Relaxed structures from a DFT study of the CsCl-type RuAl(110) / 7.9 B atoms per nm² / CsCl-type RuAl(110) junction

They can include metastable forms and reference structures, such as a clean host or a free molecule. Learned potentials proposed many of the starting structures, and made any amorphous part.

The stack (53 Al, 5 B and 53 Ru atoms), relaxed in r2SCAN under constraints:
111
Lattice="7.3069 0 0 2.4356 8.6113 0 0 0 35" pbc="T T F"
Ru 3.653 0 6.5
Al 6.089 0.861 6.5
Ru 1.218 1.722 6.5
Al 3.653 2.583 6.5
Ru 6.089 3.445 6.5
Al 1.218 4.306 6.5
Ru 3.653 5.167 6.5
Al 6.089 6.028 6.5
Ru 8.525 6.889 6.5
Al 3.653 7.75 6.5
Ru 0 0 8.609
Al 2.436 0.861 8.609
Ru 4.871 1.722 8.609
Al 7.307 2.583 8.609
Ru 2.436 3.445 8.609
Al 4.871 4.306 8.609
Ru 7.307 5.167 8.609
Al 2.436 6.028 8.609
Ru 4.871 6.889 8.609
Al 7.307 7.75 8.609
Ru 3.646 0.011 10.719
Al 6.077 0.87 10.708
Ru 1.223 1.723 10.731
Al 3.643 2.589 10.717
Ru 6.085 3.439 10.717
Al 1.241 4.282 10.703
Ru 3.652 5.161 10.713
Al 6.099 6.022 10.674
Ru 8.528 6.888 10.706
Al 3.64 7.759 10.676
Ru 4.874 6.904 12.745
Ru 7.309 0.022 12.803
Al 7.317 2.577 12.837
Al 4.839 4.328 12.812
Ru 7.341 5.142 12.763
Al 2.455 6.001 12.821
Al 7.31 7.773 12.803
Al 2.435 0.867 12.889
Ru 4.834 1.742 12.853
Ru 2.446 3.419 12.913
Al 6.119 6.046 14.614
Al 3.643 7.71 14.679
Al 6.084 0.96 14.771
Al 1.211 4.227 14.897
Ru 8.536 6.885 14.941
Al 3.663 2.517 15.023
Ru 5.997 3.536 14.973
Ru 1.206 1.605 15.325
Ru 3.72 5.218 15.278
Ru 6.097 8.51 15.307
B 4.787 3.893 16.705
B 2.735 1.06 16.82
Al 1.624 5.696 17.038
Ru 6.202 5.95 16.991
Al 8.212 8.2 16.951
Al 7.013 3.228 17.092
Ru 3.807 7.616 17.08
Ru 2.594 3.314 17.208
B 1.103 1.381 17.539
B 3.969 5.362 17.47
B 6 8.133 17.49
Ru 5.051 4.059 18.891
Ru 2.639 0.763 18.993
Ru 7.455 7.591 19.109
Ru 7.613 2.363 19.216
Ru 2.707 5.781 19.173
Al 2.61 8.395 19.223
Al 5.127 1.538 19.253
Al 7.503 4.971 19.255
Al 5.075 6.702 19.251
Al 2.672 3.281 19.571
Ru 6.316 0.672 21.3
Al 6.29 3.265 21.33
Al 3.895 4.971 21.341
Ru 6.302 5.824 21.303
Al 8.742 6.722 21.323
Ru 3.878 7.572 21.293
Al 6.306 8.411 21.306
Al 1.456 1.525 21.38
Ru 3.916 2.359 21.365
Ru 1.406 4.155 21.403
Ru 2.665 0.663 23.448
Ru 5.087 4.113 23.449
Ru 2.655 5.844 23.447
Al 5.085 6.7 23.429
Ru 7.521 7.555 23.435
Al 2.656 8.421 23.432
Al 5.113 1.517 23.46
Ru 7.529 2.398 23.454
Al 2.662 3.248 23.458
Al 7.506 4.991 23.472
Ru 6.31 0.672 25.546
Al 1.439 1.533 25.546
Ru 3.875 2.394 25.546
Al 6.31 3.255 25.546
Ru 1.439 4.116 25.546
Al 3.875 4.977 25.546
Ru 6.31 5.838 25.546
Al 8.746 6.699 25.546
Ru 3.875 7.561 25.546
Al 6.31 8.422 25.546
Ru 2.657 0.672 27.655
Al 5.092 1.533 27.655
Ru 7.528 2.394 27.655
Al 2.657 3.255 27.655
Ru 5.092 4.116 27.655
Al 7.528 4.977 27.655
Ru 2.657 5.838 27.655
Al 5.092 6.699 27.655
Ru 7.528 7.561 27.655
Al 2.657 8.422 27.655

The stack (53 Al, 5 B and 53 Ru atoms), relaxed in r2SCAN under constraints:
111
Lattice="7.3069 0 0 2.4356 8.6113 0 0 0 35" pbc="T T F"
Ru 3.653 0 6.5
Al 6.089 0.861 6.5
Ru 1.218 1.722 6.5
Al 3.653 2.583 6.5
Ru 6.089 3.445 6.5
Al 1.218 4.306 6.5
Ru 3.653 5.167 6.5
Al 6.089 6.028 6.5
Ru 8.525 6.889 6.5
Al 3.653 7.75 6.5
Ru 0 0 8.609
Al 2.436 0.861 8.609
Ru 4.871 1.722 8.609
Al 7.307 2.583 8.609
Ru 2.436 3.445 8.609
Al 4.871 4.306 8.609
Ru 7.307 5.167 8.609
Al 2.436 6.028 8.609
Ru 4.871 6.889 8.609
Al 7.307 7.75 8.609
Al 6.105 0.84 10.704
Ru 1.217 1.717 10.71
Al 3.639 2.59 10.685
Ru 6.094 3.434 10.696
Al 1.226 4.299 10.713
Ru 3.644 5.18 10.694
Al 6.094 6.029 10.684
Ru 8.529 6.887 10.716
Al 3.644 7.764 10.705
Ru 6.088 8.61 10.745
Al 4.844 4.308 12.741
Ru 4.856 1.703 12.776
Al 7.322 2.578 12.812
Ru 2.44 3.406 12.834
Ru 7.286 5.184 12.791
Al 2.417 6.041 12.838
Ru 4.879 6.913 12.797
Al 2.408 0.874 12.858
Al 7.343 7.73 12.86
Ru 2.458 8.608 12.877
Al 1.283 4.405 14.749
Al 6.082 0.816 14.821
Al 6.122 5.968 14.842
Al 3.609 2.528 14.922
Ru 6.003 3.395 14.852
Ru 3.71 5.166 14.89
Al 3.704 7.753 14.913
Ru 1.094 1.92 15.245
Ru 8.459 6.921 15.211
B 6.69 8.072 16.478
B 6.759 2.652 16.601
Ru 5.022 1.465 16.927
Ru 7.546 4.699 16.932
Ru 5.068 6.738 16.944
Al 2.634 0.855 16.966
Al 4.932 4.13 16.986
Al 2.626 5.782 17.007
Ru 2.735 8.556 17.062
B 7.197 6.667 17.368
B 8.137 8.06 17.439
B 0.806 2.188 17.505
Ru 6.453 3.028 18.891
Ru 6.425 8.29 18.926
Ru 8.751 6.58 18.991
Al 3.98 2.303 19.122
Al 1.534 3.98 19.101
Ru 3.911 4.885 19.088
Al 3.93 7.457 19.129
Al 6.42 0.557 19.248
Ru 1.576 1.41 19.193
Al 6.319 5.62 19.15
Ru 5.172 1.409 21.206
Al 7.585 2.284 21.223
Ru 2.74 3.122 21.193
Al 5.181 3.974 21.183
Ru 7.606 4.84 21.182
Al 2.721 5.711 21.22
Ru 5.174 6.574 21.198
Al 7.593 7.428 21.178
Ru 2.742 8.273 21.239
Al 2.794 0.504 21.263
Al 6.391 0.543 23.323
Ru 1.518 1.399 23.32
Al 3.95 2.259 23.319
Ru 6.385 3.125 23.318
Al 1.519 3.983 23.308
Ru 3.96 4.84 23.318
Al 6.392 5.702 23.306
Ru 8.824 6.566 23.316
Al 3.966 7.42 23.328
Ru 6.407 8.278 23.329
Al 2.74 0.537 25.415
Ru 5.175 1.398 25.415
Al 7.611 2.259 25.415
Ru 2.74 3.12 25.415
Al 5.175 3.981 25.415
Ru 7.611 4.842 25.415
Al 2.74 5.703 25.415
Ru 5.175 6.565 25.415
Al 7.611 7.426 25.415
Ru 2.74 8.287 25.415
Al 6.393 0.537 27.524
Ru 1.522 1.398 27.524
Al 3.957 2.259 27.524
Ru 6.393 3.12 27.524
Al 1.522 3.981 27.524
Ru 3.957 4.842 27.524
Al 6.393 5.703 27.524
Ru 8.829 6.565 27.524
Al 3.957 7.426 27.524
Ru 6.393 8.287 27.524

The stack (50 Al, 5 B and 50 Ru atoms), relaxed in r2SCAN under constraints:
105
Lattice="7.3069 0 0 2.4356 8.6113 0 0 0 35" pbc="T T F"
Ru 3.653 0 6.5
Al 6.089 0.861 6.5
Ru 1.218 1.722 6.5
Al 3.653 2.583 6.5
Ru 6.089 3.445 6.5
Al 1.218 4.306 6.5
Ru 3.653 5.167 6.5
Al 6.089 6.028 6.5
Ru 8.525 6.889 6.5
Al 3.653 7.75 6.5
Ru 0 0 8.609
Al 2.436 0.861 8.609
Ru 4.871 1.722 8.609
Al 7.307 2.583 8.609
Ru 2.436 3.445 8.609
Al 4.871 4.306 8.609
Ru 7.307 5.167 8.609
Al 2.436 6.028 8.609
Ru 4.871 6.889 8.609
Al 7.307 7.75 8.609
Ru 3.649 0.003 10.725
Al 6.081 0.866 10.702
Ru 1.223 1.719 10.734
Al 3.671 2.572 10.711
Ru 6.095 3.435 10.72
Al 1.244 4.283 10.679
Ru 3.653 5.165 10.718
Al 6.071 6.032 10.666
Ru 8.518 6.895 10.71
Al 3.626 7.763 10.685
Ru 7.32 5.162 12.705
Ru 7.268 0.033 12.848
Ru 2.487 3.427 12.825
Al 4.869 4.279 12.831
Al 2.427 6.025 12.822
Ru 4.821 6.914 12.757
Al 7.301 7.755 12.832
Al 2.44 0.871 12.857
Ru 4.903 1.705 12.892
Al 7.328 2.588 12.865
Al 6.003 5.93 14.558
Al 1.253 4.364 14.68
Al 3.428 7.685 14.75
Al 3.868 2.531 14.927
Al 6.123 0.879 15.049
Ru 6.218 3.514 15.115
Ru 8.36 6.827 15.079
Ru 6.022 8.507 15.083
Ru 1.34 1.753 15.17
Ru 3.655 5.15 15.2
B 2.357 3.357 16.194
B 7.236 5.136 16.184
B 4.838 6.849 16.184
B 1.938 0.105 16.408
B 6.732 6.967 16.408
Ru 2.937 1.745 17.436
Al 5.442 2.614 17.537
Ru 7.95 3.569 17.453
Ru 5.587 5.316 17.499
Ru 3.211 7.072 17.503
Ru 7.833 8.586 17.456
Al 0.421 0.994 17.664
Al 3.15 4.5 17.77
Al 8.16 6.14 17.859
Al 5.558 7.864 18.051
Ru 6.695 1.811 19.711
Al 1.856 2.668 19.722
Ru 4.319 3.506 19.684
Al 6.739 4.366 19.748
Al 9.163 7.851 19.749
Ru 1.803 0.118 19.82
Al 4.29 0.948 19.756
Ru 1.893 5.237 19.795
Al 4.304 6.111 19.786
Ru 6.769 6.928 19.86
Ru 5.51 0.08 21.868
Al 0.62 0.956 21.897
Ru 3.072 1.807 21.86
Al 5.506 2.663 21.87
Ru 7.95 3.519 21.857
Al 3.102 4.368 21.876
Ru 5.52 5.237 21.874
Al 7.969 6.095 21.923
Ru 3.079 6.967 21.877
Al 5.505 7.839 21.898
Ru 1.859 0.076 23.976
Al 4.295 0.937 23.976
Ru 6.731 1.798 23.976
Al 1.859 2.659 23.976
Ru 4.295 3.52 23.976
Al 6.731 4.381 23.976
Ru 1.859 5.242 23.976
Al 4.295 6.104 23.976
Ru 6.731 6.965 23.976
Al 9.166 7.826 23.976
Ru 5.513 0.076 26.085
Al 0.641 0.937 26.085
Ru 3.077 1.798 26.085
Al 5.513 2.659 26.085
Ru 7.948 3.52 26.085
Al 3.077 4.381 26.085
Ru 5.513 5.242 26.085
Al 7.948 6.104 26.085
Ru 3.077 6.965 26.085
Al 5.513 7.826 26.085

The stack (51 Al, 5 B and 51 Ru atoms), relaxed in r2SCAN under constraints:
107
Lattice="7.3069 0 0 2.4356 8.6113 0 0 0 35" pbc="T T F"
Ru 3.653 0 6.5
Al 6.089 0.861 6.5
Ru 1.218 1.722 6.5
Al 3.653 2.583 6.5
Ru 6.089 3.445 6.5
Al 1.218 4.306 6.5
Ru 3.653 5.167 6.5
Al 6.089 6.028 6.5
Ru 8.525 6.889 6.5
Al 3.653 7.75 6.5
Ru 0 0 8.609
Al 2.436 0.861 8.609
Ru 4.871 1.722 8.609
Al 7.307 2.583 8.609
Ru 2.436 3.445 8.609
Al 4.871 4.306 8.609
Ru 7.307 5.167 8.609
Al 2.436 6.028 8.609
Ru 4.871 6.889 8.609
Al 7.307 7.75 8.609
Ru 3.648 0.003 10.711
Al 6.076 0.871 10.701
Ru 1.22 1.724 10.717
Al 3.657 2.581 10.717
Ru 6.089 3.444 10.717
Al 1.241 4.29 10.677
Ru 3.655 5.162 10.716
Al 6.083 6.031 10.684
Ru 8.524 6.889 10.711
Al 3.646 7.755 10.692
Ru 7.349 5.135 12.743
Ru 7.293 0.031 12.8
Al 2.433 0.874 12.838
Al 7.294 2.574 12.84
Ru 2.437 3.447 12.85
Al 4.861 4.289 12.838
Al 2.449 6.042 12.827
Ru 4.868 6.895 12.79
Al 7.314 7.761 12.817
Ru 4.851 1.712 12.856
Al 6.179 5.982 14.601
Al 3.603 7.828 14.734
Al 1.253 4.304 14.831
Al 6.076 0.853 14.884
Al 3.626 2.579 14.897
Ru 6.023 3.353 15.143
Ru 8.57 6.972 15.111
Ru 1.209 1.755 15.21
Ru 3.663 5.228 15.198
Ru 6.043 8.58 15.19
B 2.462 0.947 16.671
B 7.422 2.846 16.671
B 4.871 4.265 16.671
Ru 7.19 5.218 16.671
B 2.062 5.687 16.67
Al 4.983 6.784 16.67
B 7.234 7.498 16.67
Ru 1.209 1.755 18.131
Ru 3.663 5.228 18.143
Ru 6.023 3.353 18.198
Ru 8.57 6.972 18.23
Ru 6.044 8.58 18.151
Al 3.627 2.58 18.444
Al 6.077 0.853 18.457
Al 1.253 4.305 18.51
Al 3.603 7.828 18.607
Al 6.18 5.983 18.74
Ru 7.293 0.031 20.541
Al 2.433 0.874 20.503
Ru 4.851 1.712 20.486
Al 7.294 2.574 20.501
Ru 2.437 3.447 20.491
Al 4.861 4.289 20.503
Al 2.449 6.042 20.514
Al 7.315 7.761 20.524
Ru 7.349 5.135 20.597
Ru 4.868 6.895 20.551
Ru 3.648 0.003 22.63
Al 6.076 0.871 22.64
Ru 1.22 1.725 22.624
Al 3.657 2.581 22.624
Ru 6.089 3.444 22.624
Ru 3.655 5.162 22.625
Ru 8.524 6.889 22.63
Al 3.646 7.755 22.649
Al 1.241 4.29 22.664
Al 6.083 6.031 22.656
Ru 0 0 24.731
Al 2.436 0.862 24.731
Ru 4.871 1.723 24.731
Al 7.307 2.584 24.731
Ru 2.436 3.445 24.731
Al 4.872 4.306 24.731
Ru 7.307 5.167 24.731
Al 2.436 6.028 24.731
Ru 4.872 6.889 24.731
Al 7.307 7.751 24.731
Ru 3.654 0 26.841
Al 6.089 0.862 26.841
Ru 1.218 1.723 26.841
Al 3.654 2.584 26.841
Ru 6.089 3.445 26.841
Al 1.218 4.306 26.841
Ru 3.654 5.167 26.841
Al 6.089 6.028 26.841
Ru 8.525 6.889 26.841
Al 3.654 7.751 26.841

One of the parted halves (29 Al, 5 B and 29 Ru atoms), relaxed in r2SCAN with the first 20 atoms held:
63
Lattice="7.3069 0 0 2.4356 8.6113 0 0 0 35" pbc="T T F"
Ru 3.653 0 6.5
Al 6.089 0.861 6.5
Ru 1.218 1.722 6.5
Al 3.653 2.583 6.5
Ru 6.089 3.445 6.5
Al 1.218 4.306 6.5
Ru 3.653 5.167 6.5
Al 6.089 6.028 6.5
Ru 8.525 6.889 6.5
Al 3.653 7.75 6.5
Ru 0 0 8.609
Al 2.436 0.861 8.609
Ru 4.871 1.722 8.609
Al 7.307 2.583 8.609
Ru 2.436 3.445 8.609
Al 4.871 4.306 8.609
Ru 7.307 5.167 8.609
Al 2.436 6.028 8.609
Ru 4.871 6.889 8.609
Al 7.307 7.75 8.609
Ru 3.656 0 10.706
Al 6.084 0.86 10.693
Ru 1.205 1.731 10.708
Al 3.63 2.598 10.692
Ru 6.09 3.443 10.723
Al 8.52 4.305 10.73
Ru 3.649 5.165 10.72
Al 6.1 6.015 10.713
Ru 8.53 6.879 10.71
Al 3.667 7.743 10.678
Al 2.411 0.887 12.798
Ru 4.842 1.761 12.772
Al 2.429 6.026 12.849
Ru 4.884 6.887 12.798
Al 7.33 7.74 12.79
Ru 2.469 8.593 12.763
Al 7.333 2.593 12.863
Ru 2.431 3.449 12.852
Al 4.869 4.319 12.852
Ru 7.308 5.163 12.882
Al 6.134 0.882 14.602
Al 3.679 7.721 14.817
Al 3.642 2.586 14.936
Al 6.06 5.997 14.916
Ru 6.113 8.596 14.861
Al 8.521 4.345 14.96
Ru 3.631 5.173 14.963
Ru 1.2 1.685 15.133
Ru 6.097 3.373 15.103
Ru 8.505 7.011 15.119
B 6.763 7.602 16.625
B 7.625 2.95 16.675
Ru 5.539 0.853 16.87
Al 2.955 0.938 17.046
Ru 4.8 7.08 16.994
Ru 2.438 3.418 17.085
Ru 7.295 5.252 17.061
Al 4.778 4.662 17.168
Al 2.487 5.88 17.158
B 6.085 2.995 17.343
B 8.246 7.302 17.325
Al 2.854 8.56 17.338
B 4.438 2.583 17.381

One of the parted halves (29 Al, 4 B and 29 Ru atoms), relaxed in r2SCAN with the first 20 atoms held:
62
Lattice="7.3069 0 0 2.4356 8.6113 0 0 0 35" pbc="T T F"
Ru 3.653 0 6.5
Al 6.089 0.861 6.5
Ru 1.218 1.722 6.5
Al 3.653 2.583 6.5
Ru 6.089 3.445 6.5
Al 1.218 4.306 6.5
Ru 3.653 5.167 6.5
Al 6.089 6.028 6.5
Ru 8.525 6.889 6.5
Al 3.653 7.75 6.5
Ru 0 0 8.609
Al 2.436 0.861 8.609
Ru 4.871 1.722 8.609
Al 7.307 2.583 8.609
Ru 2.436 3.445 8.609
Al 4.871 4.306 8.609
Ru 7.307 5.167 8.609
Al 2.436 6.028 8.609
Ru 4.871 6.889 8.609
Al 7.307 7.75 8.609
Ru 3.655 0.005 10.707
Al 6.077 0.87 10.721
Ru 1.212 1.727 10.706
Al 3.651 2.583 10.713
Ru 6.091 3.44 10.717
Al 1.223 4.302 10.719
Ru 3.658 5.157 10.7
Al 6.094 6.024 10.692
Ru 8.519 6.892 10.702
Al 3.651 7.749 10.689
Ru 0.022 0.008 12.799
Al 2.46 0.846 12.813
Al 7.297 2.595 12.846
Ru 2.433 3.414 12.846
Al 4.85 4.303 12.844
Ru 7.291 5.167 12.815
Al 2.456 6.011 12.77
Ru 4.884 6.892 12.786
Al 7.307 7.775 12.817
Ru 4.855 1.751 12.862
Al 6.105 0.891 14.805
Al 8.497 4.367 14.846
Al 5.998 6.027 14.811
Al 3.696 7.735 14.797
Ru 8.558 6.933 14.906
Ru 1.22 1.689 14.998
Al 3.664 2.597 15.04
Ru 3.59 5.156 14.974
Ru 6.132 3.465 15.125
Ru 6.153 8.575 15.082
B 7.82 7.97 16.515
B 7.28 2.206 16.579
Ru 7.024 5.788 16.991
Al 2.261 5.946 17.046
Al 0.102 0.04 17.149
Al 2.576 1.075 17.125
Ru 5.227 1.464 17.08
Ru 1.762 3.497 17.07
Al 4.743 4.511 17.072
Ru 4.526 7.125 17.065
B 6.918 3.727 17.21
B 6.366 7.965 17.303

One of the parted halves (20 Al, 1 B and 20 Ru atoms), relaxed in r2SCAN with the first 20 atoms held:
41
Lattice="7.3069 0 0 2.4356 8.6113 0 0 0 35" pbc="T T F"
Ru 3.655 0.003 23.566
Al 6.091 0.864 23.566
Ru 1.22 1.726 23.566
Al 3.655 2.587 23.566
Ru 6.091 3.448 23.566
Al 1.22 4.309 23.566
Ru 3.655 5.17 23.566
Al 6.091 6.031 23.566
Ru 8.527 6.892 23.566
Al 3.655 7.753 23.566
Ru 0.002 0.003 25.675
Al 2.438 0.864 25.675
Ru 4.873 1.726 25.675
Al 7.309 2.587 25.675
Ru 2.438 3.448 25.675
Al 4.873 4.309 25.675
Ru 7.309 5.17 25.675
Al 2.438 6.031 25.675
Ru 4.873 6.892 25.675
Al 7.309 7.753 25.675
B 4.874 4.31 18.169
Al 3.642 2.588 19.347
Ru 6.124 3.411 19.332
Ru 3.622 5.209 19.332
Al 6.104 6.029 19.347
Ru 3.657 0.003 19.36
Al 6.081 0.825 19.383
Ru 1.192 1.741 19.382
Al 1.22 4.31 19.359
Ru 8.554 6.879 19.383
Al 3.666 7.795 19.382
Ru 0.002 0.003 21.484
Al 2.442 0.857 21.463
Ru 4.874 1.737 21.462
Al 7.333 2.575 21.52
Ru 2.449 3.449 21.458
Al 4.874 4.31 21.463
Ru 7.298 5.171 21.458
Al 2.414 6.043 21.521
Ru 4.873 6.882 21.462
Al 7.305 7.762 21.464

One of the parted halves (29 Al, 3 B and 29 Ru atoms), relaxed in r2SCAN with the first 20 atoms held:
61
Lattice="7.3069 0 0 2.4356 8.6113 0 0 0 35" pbc="T T F"
Ru 3.653 0 6.5
Al 6.089 0.861 6.5
Ru 1.218 1.722 6.5
Al 3.653 2.583 6.5
Ru 6.089 3.445 6.5
Al 1.218 4.306 6.5
Ru 3.653 5.167 6.5
Al 6.089 6.028 6.5
Ru 8.525 6.889 6.5
Al 3.653 7.75 6.5
Ru 0 0 8.609
Al 2.436 0.861 8.609
Ru 4.871 1.722 8.609
Al 7.307 2.583 8.609
Ru 2.436 3.445 8.609
Al 4.871 4.306 8.609
Ru 7.307 5.167 8.609
Al 2.436 6.028 8.609
Ru 4.871 6.889 8.609
Al 7.307 7.75 8.609
Ru 3.653 0.004 10.708
Al 6.097 0.859 10.704
Ru 1.22 1.724 10.712
Al 3.649 2.593 10.694
Ru 6.092 3.443 10.709
Al 8.521 4.311 10.71
Ru 3.65 5.17 10.71
Al 6.098 6.023 10.695
Ru 8.529 6.89 10.71
Al 3.651 7.753 10.713
Ru 0.006 0.017 12.837
Al 2.42 0.864 12.827
Ru 4.853 1.725 12.785
Al 7.297 2.583 12.834
Ru 2.419 3.431 12.815
Al 4.868 4.299 12.823
Ru 7.294 5.157 12.829
Al 2.439 6.036 12.827
Ru 4.901 6.88 12.797
Al 7.324 7.737 12.816
Al 5.996 0.842 14.812
Al 3.668 7.676 14.811
Ru 3.597 0.027 14.937
Al 3.671 2.602 14.852
Al 1.286 4.395 14.853
Ru 3.693 5.168 14.931
Ru 6.135 3.411 15.004
Al 6.1 6.042 14.956
Ru 8.54 6.936 15.006
Ru 1.147 1.679 15.229
B 2.342 0.489 16.505
B 6.649 2.117 16.623
B 7.916 3.252 16.609
Ru 4.759 1.624 16.989
Ru 2.605 3.365 16.976
Al 4.91 4.396 17.002
Al 2.467 5.899 17.039
Al 7.222 7.697 17.03
Al 0.106 0.041 17.092
Ru 7.321 5.14 17.056
Ru 4.746 7.118 17.068

One of the parted halves (20 Al, 2 B and 20 Ru atoms), relaxed in r2SCAN with the first 20 atoms held:
42
Lattice="7.3069 0 0 2.4356 8.6113 0 0 0 35" pbc="T T F"
Ru 3.655 0.003 23.566
Al 6.091 0.864 23.566
Ru 1.22 1.726 23.566
Al 3.655 2.587 23.566
Ru 6.091 3.448 23.566
Al 1.22 4.309 23.566
Ru 3.655 5.17 23.566
Al 6.091 6.031 23.566
Ru 8.527 6.892 23.566
Al 3.655 7.753 23.566
Ru 0.002 0.003 25.675
Al 2.438 0.864 25.675
Ru 4.873 1.726 25.675
Al 7.309 2.587 25.675
Ru 2.438 3.448 25.675
Al 4.873 4.309 25.675
Ru 7.309 5.17 25.675
Al 2.438 6.031 25.675
Ru 4.873 6.892 25.675
Al 7.309 7.753 25.675
B 7.314 2.595 18.176
B 7.309 7.754 18.177
Ru 3.615 0.041 19.337
Al 6.094 0.869 19.299
Ru 1.266 1.698 19.339
Al 3.661 2.614 19.334
Ru 6.053 3.482 19.336
Al 1.218 4.292 19.324
Al 6.1 6.058 19.324
Ru 8.572 6.867 19.337
Al 3.657 7.735 19.335
Ru 3.659 5.175 19.392
Ru 7.299 0.018 21.441
Ru 4.887 1.715 21.44
Ru 7.311 5.173 21.445
Al 7.308 2.598 21.463
Ru 2.428 3.449 21.455
Al 4.853 4.315 21.52
Al 2.462 6.03 21.52
Ru 4.887 6.896 21.455
Al 7.313 7.748 21.463
Al 2.439 0.867 21.561

One of the parted halves (25 Al, 1 B and 25 Ru atoms), relaxed in r2SCAN with the first 20 atoms held:
51
Lattice="7.3069 0 0 2.4356 8.6113 0 0 0 35" pbc="T T F"
Ru 3.653 0 6.5
Al 6.089 0.861 6.5
Ru 1.218 1.722 6.5
Al 3.653 2.583 6.5
Ru 6.089 3.445 6.5
Al 1.218 4.306 6.5
Ru 3.653 5.167 6.5
Al 6.089 6.028 6.5
Ru 8.525 6.889 6.5
Al 3.653 7.75 6.5
Ru 0 0 8.609
Al 2.436 0.861 8.609
Ru 4.871 1.722 8.609
Al 7.307 2.583 8.609
Ru 2.436 3.445 8.609
Al 4.871 4.306 8.609
Ru 7.307 5.167 8.609
Al 2.436 6.028 8.609
Ru 4.871 6.889 8.609
Al 7.307 7.75 8.609
Al 6.091 0.862 10.712
Ru 1.216 1.728 10.706
Al 3.654 2.584 10.714
Ru 6.091 3.44 10.706
Al 8.523 4.306 10.712
Ru 3.645 5.175 10.698
Al 6.093 6.022 10.707
Ru 8.525 6.889 10.711
Al 3.65 7.757 10.707
Ru 6.098 8.603 10.698
Ru 0.003 0.012 12.815
Al 2.463 0.85 12.761
Ru 4.884 1.723 12.821
Al 7.307 2.584 12.826
Ru 2.424 3.445 12.821
Al 4.845 4.319 12.76
Ru 7.305 5.156 12.815
Al 2.43 6.037 12.83
Ru 4.872 6.89 12.791
Al 7.313 7.743 12.83
Ru 3.627 0.013 14.901
Al 6.075 0.863 14.93
Ru 1.249 1.683 14.948
Al 3.654 2.584 14.916
Ru 6.059 3.486 14.948
Al 1.233 4.307 14.93
Ru 3.682 5.156 14.9
Al 6.102 6.067 14.893
Ru 8.526 6.89 14.929
Al 3.643 7.714 14.893
B 7.308 2.586 16.111

One of the parted halves (24 Al, 4 B and 24 Ru atoms), relaxed in r2SCAN with the first 20 atoms held:
52
Lattice="7.3069 0 0 2.4356 8.6113 0 0 0 35" pbc="T T F"
Ru 3.655 0.003 23.566
Al 6.091 0.864 23.566
Ru 1.22 1.726 23.566
Al 3.655 2.587 23.566
Ru 6.091 3.448 23.566
Al 1.22 4.309 23.566
Ru 3.655 5.17 23.566
Al 6.091 6.031 23.566
Ru 8.527 6.892 23.566
Al 3.655 7.753 23.566
Ru 0.002 0.003 25.675
Al 2.438 0.864 25.675
Ru 4.873 1.726 25.675
Al 7.309 2.587 25.675
Ru 2.438 3.448 25.675
Al 4.873 4.309 25.675
Ru 7.309 5.17 25.675
Al 2.438 6.031 25.675
Ru 4.873 6.892 25.675
Al 7.309 7.753 25.675
B 0.787 1.905 16.862
Al 2.81 0.787 17.099
Al 2.661 8.394 17.074
Ru 6.012 1.825 17.205
Ru 2.358 3.263 17.202
Al 2.451 5.736 17.183
Al 4.8 4.264 17.266
Ru 7.212 5.117 17.254
Ru 4.772 6.88 17.25
B 6.773 7.15 17.652
B 7.76 8.574 17.703
B 7.576 3.174 17.879
Ru 8.52 6.994 19.057
Ru 1.172 1.656 19.178
Ru 6.131 8.61 19.249
Al 3.653 2.604 19.339
Ru 6.118 3.467 19.381
Al 1.257 4.364 19.427
Ru 3.62 5.154 19.353
Al 6.043 5.988 19.427
Al 3.706 7.692 19.44
Al 6.092 0.91 19.557
Al 2.427 0.872 21.463
Ru 4.843 1.736 21.462
Al 7.319 2.58 21.475
Ru 2.43 3.429 21.453
Al 4.86 4.319 21.49
Ru 7.315 5.187 21.469
Al 2.429 6.039 21.461
Ru 4.891 6.902 21.476
Al 7.333 7.752 21.451
Ru 2.457 8.599 21.451

One of the parted halves (25 Al, 2 B and 25 Ru atoms), relaxed in r2SCAN with the first 20 atoms held:
52
Lattice="7.3069 0 0 2.4356 8.6113 0 0 0 35" pbc="T T F"
Ru 3.653 0 6.5
Al 6.089 0.861 6.5
Ru 1.218 1.722 6.5
Al 3.653 2.583 6.5
Ru 6.089 3.445 6.5
Al 1.218 4.306 6.5
Ru 3.653 5.167 6.5
Al 6.089 6.028 6.5
Ru 8.525 6.889 6.5
Al 3.653 7.75 6.5
Ru 0 0 8.609
Al 2.436 0.861 8.609
Ru 4.871 1.722 8.609
Al 7.307 2.583 8.609
Ru 2.436 3.445 8.609
Al 4.871 4.306 8.609
Ru 7.307 5.167 8.609
Al 2.436 6.028 8.609
Ru 4.871 6.889 8.609
Al 7.307 7.75 8.609
Ru 3.644 0.011 10.694
Al 6.091 0.856 10.721
Ru 1.22 1.717 10.703
Al 3.648 2.587 10.722
Ru 6.089 3.444 10.683
Al 1.222 4.3 10.722
Ru 3.65 5.17 10.703
Al 6.086 6.032 10.721
Ru 8.533 6.877 10.693
Al 3.653 7.749 10.724
Al 7.306 7.75 12.711
Al 2.432 0.867 12.825
Ru 4.857 1.719 12.828
Al 7.28 2.589 12.758
Ru 2.435 3.443 12.84
Al 4.896 4.298 12.758
Ru 7.318 5.168 12.828
Al 2.438 6.018 12.824
Ru 4.861 6.898 12.844
Ru 2.444 8.599 12.844
Ru 1.171 1.752 14.942
Ru 6.086 3.443 14.888
Ru 3.698 5.131 14.943
Ru 8.483 6.92 14.94
Ru 6.129 8.576 14.943
Al 6.087 0.879 14.951
Al 3.646 2.56 14.96
Al 8.528 4.323 14.96
Al 6.089 6.006 14.95
Al 3.652 7.748 14.983
B 2.436 0.863 16.1
B 2.434 6.02 16.099
